Relaxed crystal structures

Fe3Ti5O12 (P1), relaxed in r2SCAN+U:
{"group": "P1", "cell": {"a": 11.037, "b": 5.58, "c": 5.549, "alpha": 54.83, "beta": 54.86, "gamma": 54.94}, "sites": [["Fe", "1a", 0.178, 0.356, 0.356], ["Fe", "1a", 0.6752, 0.3603, 0.3621], ["Fe", "1a", 0.82, 0.6479, 0.649], ["Ti", "1a", 0.3231, 0.6547, 0.6492], ["Ti", "1a", 0.0716, 0.1436, 0.1571], ["Ti", "1a", 0.5711, 0.153, 0.1535], ["Ti", "1a", 0.4298, 0.8577, 0.8519], ["Ti", "1a", 0.9237, 0.8556, 0.8588], ["O", "1a", 0.2704, 0.9522, 0.2497], ["O", "1a", 0.7765, 0.9541, 0.2239], ["O", "1a", 0.114, 0.5661, 0.9395], ["O", "1a", 0.6172, 0.5616, 0.9523], ["O", "1a", 0.4596, 0.2716, 0.555], ["O", "1a", 0.9747, 0.223, 0.564], ["O", "1a", 0.2177, 0.0362, 0.7892], ["O", "1a", 0.713, 0.067, 0.7762], ["O", "1a", 0.3846, 0.4394, 0.0527], ["O", "1a", 0.8886, 0.4461, 0.053], ["O", "1a", 0.0149, 0.7859, 0.4418], ["O", "1a", 0.5169, 0.7932, 0.4324]]}

Fe3Ti5O12 (P1), relaxed in r2SCAN+U:
{"group": "P1", "cell": {"a": 5.113, "b": 5.586, "c": 7.502, "alpha": 83.86, "beta": 90.08, "gamma": 90.8}, "sites": [["Fe", "1a", 0, 0.712, 0.356], ["Fe", "1a", 0.4994, 0.2021, 0.8575], ["Fe", "1a", 0.4996, 0.7818, 0.1505], ["Ti", "1a", 0.0083, 0.2943, 0.6519], ["Ti", "1a", 0.0008, 0.2906, 0.1485], ["Ti", "1a", 0.5102, 0.787, 0.6528], ["Ti", "1a", -0.0024, 0.7057, 0.8534], ["Ti", "1a", 0.4983, 0.2006, 0.354], ["O", "1a", 0.3045, 0.4664, 0.2611], ["O", "1a", 0.8193, 0.9818, 0.7598], ["O", "1a", 0.8302, 0.3397, 0.401], ["O", "1a", 0.3409, 0.8359, 0.8987], ["O", "1a", 0.8673, 0.6372, 0.0881], ["O", "1a", 0.3392, 0.1462, 0.5874], ["O", "1a", 0.7076, 0.4916, 0.7501], ["O", "1a", 0.1854, 0.0163, 0.2476], ["O", "1a", 0.154, 0.6403, 0.6157], ["O", "1a", 0.6686, 0.1552, 0.1144], ["O", "1a", 0.1356, 0.3395, 0.915], ["O", "1a", 0.628, 0.8524, 0.4106]]}

NiMnTi2O6 (P1), relaxed in r2SCAN+U:
{"group": "P1", "cell": {"a": 5.108, "b": 5.526, "c": 7.507, "alpha": 84.08, "beta": 90, "gamma": 89.8}, "sites": [["Mn", "1a", 0, 0.718, 0.359], ["Mn", "1a", 0.5072, 0.1834, 0.878], ["Ni", "1a", 0.5094, 0.7678, 0.1545], ["Ni", "1a", 0.0085, 0.6826, 0.8558], ["Ti", "1a", -0.0051, 0.2634, 0.6501], ["Ti", "1a", 0.0072, 0.2973, 0.1419], ["Ti", "1a", 0.4925, 0.7545, 0.6656], ["Ti", "1a", 0.4962, 0.1756, 0.3553], ["O", "1a", 0.319, 0.4564, 0.2542], ["O", "1a", 0.8212, 0.9891, 0.7388], ["O", "1a", 0.8417, 0.3051, 0.4185], ["O", "1a", 0.3731, 0.8129, 0.8991], ["O", "1a", 0.8577, 0.6145, 0.1074], ["O", "1a", 0.3268, 0.1272, 0.5899], ["O", "1a", 0.7023, 0.4862, 0.7372], ["O", "1a", 0.2118, 0.0088, 0.2403], ["O", "1a", 0.1772, 0.613, 0.6077], ["O", "1a", 0.6884, 0.1257, 0.1256], ["O", "1a", 0.1281, 0.3123, 0.9073], ["O", "1a", 0.6238, 0.8306, 0.4241]]}

CoMnTi2O6 (P1), relaxed in r2SCAN+U:
{"group": "P1", "cell": {"a": 5.124, "b": 5.545, "c": 7.531, "alpha": 84.49, "beta": 90.03, "gamma": 89.79}, "sites": [["Mn", "1a", 0, 0.718, 0.359], ["Mn", "1a", 0.5071, 0.1871, 0.8736], ["Co", "1a", 0.5068, 0.7533, 0.1458], ["Co", "1a", 0.0065, 0.704, 0.8622], ["Ti", "1a", -0.0057, 0.2686, 0.6468], ["Ti", "1a", 0.0074, 0.2917, 0.1393], ["Ti", "1a", 0.4928, 0.7543, 0.6594], ["Ti", "1a", 0.4957, 0.1738, 0.3533], ["O", "1a", 0.3148, 0.4522, 0.2546], ["O", "1a", 0.8167, 0.9947, 0.7324], ["O", "1a", 0.8383, 0.3054, 0.4165], ["O", "1a", 0.3759, 0.8158, 0.8934], ["O", "1a", 0.8604, 0.6129, 0.1075], ["O", "1a", 0.3232, 0.1274, 0.5859], ["O", "1a", 0.7012, 0.4889, 0.7338], ["O", "1a", 0.2097, 0.0074, 0.2374], ["O", "1a", 0.1764, 0.6124, 0.6051], ["O", "1a", 0.6863, 0.129, 0.1225], ["O", "1a", 0.1269, 0.3089, 0.9057], ["O", "1a", 0.6221, 0.8314, 0.421]]}
